Relaxed structures from a DFT study of the ligand transfer Cl* + Zn(C2H5)2 → C2H5* + ZnCl(C2H5), which hands C2H5 to a top Co atom (originally bonded to 5 Cl) on CoCl2(10-14)

They can include metastable forms and reference structures, such as a clean host or a free molecule. Learned potentials proposed many of the starting structures, and made any amorphous part.

A slab (C2Cl47Co24H5, net moment 70 μB), relaxed in r2SCAN+rVV10 with the first 18 atoms held:
78
Lattice="12.6963 0 0 4.9352 11.6979 0 0 0 27.5" pbc="T T F"
Cl 12.586 0.162 6.004
Cl 2.826 2.115 6
Cl 5.766 4.064 6.002
Cl 8.706 6.013 6.003
Cl 11.646 7.96 6.004
Cl 14.584 9.909 6.005
Cl 7.898 0.851 6.411
Cl 10.836 2.801 6.411
Cl 13.774 4.753 6.413
Cl 4.016 6.702 6.414
Cl 6.955 8.65 6.414
Cl 9.894 10.598 6.411
Co 10.335 0.365 6.519
Co 13.272 2.317 6.518
Co 3.514 4.268 6.518
Co 6.454 6.216 6.52
Co 9.395 8.165 6.52
Co 12.332 10.114 6.519
Cl 10.192 0.572 8.85
Co 7.79 1.021 8.798
Co 10.74 2.953 8.812
Co 13.685 4.924 8.841
Co 3.884 6.864 8.85
Co 6.841 8.803 8.828
Co 9.792 10.753 8.818
Cl 5.401 1.416 8.87
Cl 13.143 2.525 8.855
Cl 8.35 3.375 8.87
Cl 3.385 4.477 8.859
Cl 11.301 5.302 8.884
Cl 6.303 6.428 8.862
Cl 14.215 7.266 8.899
Cl 9.251 8.373 8.855
Cl 4.46 9.212 8.901
Cl 12.193 10.331 8.853
Cl 7.41 11.155 8.892
Cl 7.725 1.119 11.233
Cl 10.666 3.002 11.244
Co 5.341 1.517 11.3
Cl 2.951 1.925 11.332
Co 8.296 3.459 11.307
Cl 5.893 3.893 11.325
Cl 13.637 5.002 11.297
Co 11.273 5.345 11.312
Cl 3.807 6.961 11.312
Cl 11.723 7.797 11.284
Cl 6.794 8.886 11.276
Co 4.391 9.286 11.342
Cl 9.749 10.851 11.27
Co 7.359 11.228 11.331
Cl 8.866 5.817 11.371
Co 14.097 7.4 11.395
Cl 14.697 9.779 11.361
Cl 4.966 11.675 11.353
H 12.165 9.893 13.278
H 12.762 11.551 13.545
Co 11.703 7.478 13.552
Co 12.669 0.115 13.696
Cl 5.288 1.621 13.744
Co 2.869 2.113 13.668
Co 5.797 4.091 13.659
Co 8.776 5.925 13.713
Co 14.627 9.98 13.696
Cl 8.198 3.522 13.76
Cl 11.187 5.229 13.754
Cl 4.339 9.403 13.761
Cl 7.323 11.341 13.756
Cl 13.985 7.732 13.902
C 12.759 10.535 13.938
Cl 3.557 4.268 14.204
Cl 6.537 6.218 14.219
Cl 10.428 0.337 14.277
Cl 13.338 2.267 14.251
Cl 9.638 8.014 14.357
C 12.411 10.453 15.397
H 11.376 10.793 15.535
H 12.466 9.436 15.793
H 13.045 11.101 16.004
